Relaxed structures from a DFT study of the Σ67 (337)[1-10] symmetric tilt grain boundary in fcc Ag

They can include metastable forms and reference structures, such as a clean host or a free molecule. Learned potentials proposed many of the starting structures, and made any amorphous part.

One form of the boundary (Ag54), relaxed in r2SCAN:
{"group": "Cmc2_1", "cell": {"a": 2.903, "b": 23.76, "c": 27.466}, "sites": [["Ag", "4a", 0, 0.0144, 0.7981], ["Ag", "4a", 0, 0.0272, 0.6156], ["Ag", "4a", 0, 0.0517, 0.4373], ["Ag", "4a", 0, 0.0564, 0.9816], ["Ag", "4a", 0, 0.0777, 0.1628], ["Ag", "4a", 0, 0.1185, 0.7422], ["Ag", "4a", 0, 0.1274, 0.8433], ["Ag", "4a", 0, 0.1326, 0.5645], ["Ag", "4a", 0, 0.1635, 0.0311], ["Ag", "4a", 0, 0.1647, 0.3932], ["Ag", "4a", 0, 0.1824, 0.2169], ["Ag", "4a", 0, 0.222, 0.684], ["Ag", "4a", 0, 0.2336, 0.8862], ["Ag", "4a", 0, 0.2465, 0.4853], ["Ag", "4a", 0, 0.2681, 0.0854], ["Ag", "4a", 0, 0.2875, 0.2837], ["Ag", "4a", 0, 0.314, 0.8063], ["Ag", "4a", 0, 0.3252, 0.6248], ["Ag", "4a", 0, 0.353, 0.4368], ["Ag", "4a", 0, 0.3551, 0.9785], ["Ag", "4a", 0, 0.3746, 0.1523], ["Ag", "4a", 0, 0.416, 0.7517], ["Ag", "4a", 0, 0.4268, 0.8503], ["Ag", "4a", 0, 0.4305, 0.5728], ["Ag", "4a", 0, 0.4617, 0.3895], ["Ag", "4a", 0, 0.4634, 0.026], ["Ag", "4a", 0, 0.4789, 0.2061]]}

One form of the boundary (Ag56), relaxed in r2SCAN:
{"group": "Cmc2_1", "cell": {"a": 2.903, "b": 23.76, "c": 28.37}, "sites": [["Ag", "4a", 0, 0.0087, 0.579], ["Ag", "4a", 0, 0.0318, 0.2455], ["Ag", "4a", 0, 0.0328, 0.4135], ["Ag", "4a", 0, 0.0779, 0.9808], ["Ag", "4a", 0, 0.0801, 0.7047], ["Ag", "4a", 0, 0.113, 0.1678], ["Ag", "4a", 0, 0.1183, 0.5322], ["Ag", "4a", 0, 0.1383, 0.3572], ["Ag", "4a", 0, 0.1589, 0.8413], ["Ag", "4a", 0, 0.1831, 0.0275], ["Ag", "4a", 0, 0.1913, 0.662], ["Ag", "4a", 0, 0.2201, 0.2078], ["Ag", "4a", 0, 0.2249, 0.4847], ["Ag", "4a", 0, 0.2373, 0.3069], ["Ag", "4a", 0, 0.2639, 0.8952], ["Ag", "4a", 0, 0.2899, 0.0737], ["Ag", "4a", 0, 0.3001, 0.6182], ["Ag", "4a", 0, 0.3294, 0.249], ["Ag", "4a", 0, 0.3295, 0.4358], ["Ag", "4a", 0, 0.362, 0.7639], ["Ag", "4a", 0, 0.3693, 0.945], ["Ag", "4a", 0, 0.3988, 0.1188], ["Ag", "4a", 0, 0.4067, 0.574], ["Ag", "4a", 0, 0.4336, 0.3901], ["Ag", "4a", 0, 0.4344, 0.2917], ["Ag", "4a", 0, 0.459, 0.8298], ["Ag", "4a", 0, 0.4771, 0.9965], ["Ag", "4a", 0, 0.489, 0.6615]]}

One form of the boundary (Ag52), relaxed in r2SCAN:
{"group": "Cmc2_1", "cell": {"a": 2.903, "b": 23.76, "c": 26.44}, "sites": [["Ag", "4a", 0, 0.0032, 0.4846], ["Ag", "4a", 0, 0.024, 0.1817], ["Ag", "4a", 0, 0.0617, 0.8268], ["Ag", "4a", 0, 0.0799, 0.6291], ["Ag", "4a", 0, 0.1035, 0.0351], ["Ag", "4a", 0, 0.1108, 0.4349], ["Ag", "4a", 0, 0.1266, 0.2382], ["Ag", "4a", 0, 0.1684, 0.7602], ["Ag", "4a", 0, 0.1857, 0.5767], ["Ag", "4a", 0, 0.1858, 0.9387], ["Ag", "4a", 0, 0.217, 0.1139], ["Ag", "4a", 0, 0.2218, 0.3951], ["Ag", "4a", 0, 0.2317, 0.2934], ["Ag", "4a", 0, 0.2759, 0.7031], ["Ag", "4a", 0, 0.2945, 0.5258], ["Ag", "4a", 0, 0.2996, 0.985], ["Ag", "4a", 0, 0.3241, 0.1687], ["Ag", "4a", 0, 0.3359, 0.3505], ["Ag", "4a", 0, 0.3655, 0.8377], ["Ag", "4a", 0, 0.3826, 0.6376], ["Ag", "4a", 0, 0.4072, 0.0323], ["Ag", "4a", 0, 0.4166, 0.4328], ["Ag", "4a", 0, 0.4291, 0.2265], ["Ag", "4a", 0, 0.4678, 0.7793], ["Ag", "4a", 0, 0.4772, 0.886], ["Ag", "4a", 0, 0.4868, 0.5833]]}

The cleaved cell (Ag54), relaxed in r2SCAN:
54
Lattice="2.9027 0 0 -1.4514 11.8798 0 0 0 40.4663" pbc="T T F"
Ag -0.725 7.413 7.133
Ag 0.727 2.585 7.614
Ag 0.727 9.687 8.032
Ag 2.178 4.887 8.443
Ag 0.727 0.082 8.969
Ag 0.727 7.154 9.543
Ag 2.178 2.378 10.033
Ag -0.725 9.509 10.531
Ag 0.727 4.707 11.006
Ag 0.727 11.811 11.535
Ag -0.725 7.029 12.02
Ag 0.727 2.234 12.523
Ag 0.727 9.336 13.028
Ag 2.178 4.543 13.497
Ag -0.725 11.627 14.044
Ag 0.727 6.849 14.508
Ag 2.178 2.046 15.014
Ag -0.725 9.149 15.524
Ag 0.727 4.359 15.968
Ag 0.727 11.439 16.568
Ag -0.725 6.671 17.007
Ag 0.727 1.859 17.499
Ag 0.727 8.969 18.027
Ag 2.178 4.184 18.423
Ag -0.725 11.246 19.11
Ag 0.727 6.495 19.516
Ag 2.178 1.672 19.971
Ag -0.725 8.778 20.527
Ag 0.727 4.017 20.866
Ag 0.727 11.037 21.747
Ag -0.725 6.3 22.076
Ag 0.727 1.622 22.411
Ag -0.725 8.943 23.274
Ag 0.727 4.235 23.59
Ag -0.725 11.51 24.375
Ag 0.727 6.84 24.599
Ag 2.178 2.101 24.858
Ag 0.727 9.426 25.771
Ag 2.178 4.737 26.018
Ag 2.178 0.137 26.903
Ag -0.725 7.335 27.105
Ag 0.727 2.615 27.321
Ag -0.725 9.933 28.26
Ag 0.727 5.241 28.472
Ag 0.727 0.653 29.396
Ag 0.727 7.837 29.598
Ag 2.178 3.112 29.789
Ag 0.727 10.418 30.747
Ag 2.178 5.726 30.939
Ag 2.178 1.189 31.926
Ag -0.725 8.342 32.143
Ag 0.727 3.606 32.27
Ag -0.725 10.962 33.14
Ag 0.727 6.217 33.333

The cleaved cell (Ag54), relaxed in r2SCAN:
54
Lattice="2.9027 0 0 -1.4514 11.8798 0 0 0 40.4663" pbc="T T F"
Ag 2.178 4.818 6.771
Ag 0.727 7.116 7.65
Ag 2.178 2.301 8.15
Ag -0.725 9.38 8.622
Ag 0.727 4.582 9.166
Ag 0.727 11.681 9.543
Ag -0.725 6.906 10.148
Ag 0.727 2.069 10.617
Ag 0.727 9.239 11.12
Ag 2.178 4.417 11.624
Ag -0.725 11.521 12.136
Ag 0.727 6.748 12.627
Ag 2.178 1.938 13.116
Ag -0.725 9.048 13.616
Ag 0.727 4.251 14.09
Ag 0.727 11.329 14.661
Ag -0.725 6.563 15.109
Ag 0.727 1.744 15.605
Ag 0.727 8.857 16.118
Ag 2.178 4.074 16.538
Ag -0.725 11.137 17.206
Ag 0.727 6.387 17.627
Ag 2.178 1.561 18.074
Ag -0.725 8.667 18.612
Ag 0.727 3.903 18.969
Ag 0.727 10.92 19.828
Ag -0.725 6.183 20.172
Ag 0.727 1.499 20.508
Ag -0.725 8.825 21.37
Ag 0.727 4.118 21.702
Ag -0.725 11.392 22.479
Ag 0.727 6.726 22.697
Ag 2.178 1.981 22.956
Ag 0.727 9.307 23.858
Ag 2.178 4.619 24.117
Ag 2.178 0.012 25.01
Ag -0.725 7.212 25.205
Ag 0.727 2.49 25.418
Ag -0.725 9.8 26.355
Ag 0.727 5.113 26.566
Ag 0.727 0.527 27.486
Ag 0.727 7.713 27.697
Ag 2.178 3.001 27.883
Ag 0.727 10.304 28.838
Ag 2.178 5.615 29.035
Ag 2.178 1.034 29.972
Ag -0.725 8.184 30.19
Ag 0.727 3.498 30.341
Ag -0.725 10.81 31.308
Ag 0.727 6.114 31.58
Ag 0.727 1.563 32.507
Ag 0.727 8.699 32.642
Ag 2.178 3.986 32.762
Ag 0.727 11.307 33.695

The cleaved cell (Ag54), relaxed in r2SCAN under constraints:
54
Lattice="2.9027 0 0 -1.4514 11.8798 0 0 0 40.4663" pbc="T T F"
Ag -0.726 7.416 7.082
Ag 0.726 2.599 7.482
Ag 0.726 9.675 7.989
Ag 2.177 4.89 8.363
Ag 0.726 0.087 8.839
Ag 0.726 7.149 9.497
Ag 2.177 2.389 9.894
Ag -0.726 9.489 10.492
Ag 0.726 4.706 10.927
Ag 0.726 11.806 11.376
Ag -0.726 7.011 11.992
Ag 0.726 2.239 12.373
Ag 0.726 9.297 13.003
Ag 2.177 4.538 13.427
Ag -0.726 11.617 13.832
Ag 0.726 6.817 14.517
Ag 2.177 2.055 14.85
Ag -0.726 9.087 15.536
Ag 0.726 4.326 15.916
Ag 0.726 11.449 16.252
Ag -0.726 6.585 17.08
Ag 0.726 1.788 17.333
Ag 0.726 8.919 18.087
Ag 2.177 4.093 18.378
Ag -0.726 11.214 18.959
Ag 0.726 6.441 19.567
Ag 2.177 1.607 19.862
Ag -0.726 8.755 20.558
Ag 0.726 3.945 20.819
Ag 0.726 10.989 21.698
Ag -0.726 6.282 22.093
Ag 0.726 1.52 22.319
Ag -0.726 8.966 23.333
Ag 0.726 4.2 23.528
Ag -0.726 11.491 24.513
Ag 0.726 6.851 24.603
Ag 2.177 2.026 24.706
Ag 2.177 4.71 25.916
Ag 0.726 9.432 25.903
Ag 0.726 2.497 27.049
Ag -0.726 7.281 27.133
Ag 2.177 0.083 27.234
Ag 0.726 5.071 28.351
Ag -0.726 9.826 28.494
Ag 2.177 2.789 29.409
Ag 0.726 7.59 29.637
Ag 0.726 0.423 29.774
Ag 2.177 5.357 30.803
Ag 0.726 10.067 30.981
Ag 0.726 3.128 31.899
Ag -0.726 7.889 32.218
Ag 2.177 0.756 32.283
Ag 0.726 5.655 33.209
Ag -0.726 10.461 33.384

The cleaved cell (Ag54), relaxed in r2SCAN under constraints:
54
Lattice="2.9027 0 0 -1.4514 11.8798 0 0 0 40.4663" pbc="T T F"
Ag 2.177 4.973 6.587
Ag 0.726 7.241 7.532
Ag 2.177 2.435 7.903
Ag -0.726 9.475 8.527
Ag 0.726 4.706 8.981
Ag 0.726 11.805 9.288
Ag -0.726 7.004 10.044
Ag 0.726 2.199 10.362
Ag 0.726 9.309 11.029
Ag 2.177 4.529 11.448
Ag -0.726 11.629 11.821
Ag 0.726 6.825 12.554
Ag 2.177 2.055 12.849
Ag -0.726 9.096 13.546
Ag 0.726 4.324 13.929
Ag 0.726 11.449 14.254
Ag -0.726 6.585 15.082
Ag 0.726 1.788 15.335
Ag 0.726 8.919 16.089
Ag 2.177 4.093 16.38
Ag -0.726 11.214 16.961
Ag 0.726 6.441 17.569
Ag 2.177 1.607 17.864
Ag -0.726 8.755 18.56
Ag 0.726 3.945 18.821
Ag 0.726 10.989 19.7
Ag -0.726 6.282 20.095
Ag 0.726 1.52 20.321
Ag -0.726 8.966 21.335
Ag 0.726 4.2 21.53
Ag -0.726 11.491 22.515
Ag 0.726 6.851 22.605
Ag 2.177 2.026 22.708
Ag 2.177 4.71 23.918
Ag 0.726 9.432 23.905
Ag 0.726 2.497 25.051
Ag -0.726 7.281 25.135
Ag 2.177 0.083 25.236
Ag 0.726 5.071 26.353
Ag -0.726 9.826 26.496
Ag 2.177 2.789 27.411
Ag 0.726 7.59 27.639
Ag 0.726 0.428 27.813
Ag 2.177 5.359 28.807
Ag 0.726 10.085 28.99
Ag 0.726 3.107 29.816
Ag -0.726 7.822 30.152
Ag 2.177 0.723 30.34
Ag 0.726 5.606 31.358
Ag -0.726 10.351 31.466
Ag 2.177 3.317 32.253
Ag 0.726 8.123 32.62
Ag 0.726 0.992 32.87
Ag 0.726 10.647 33.879
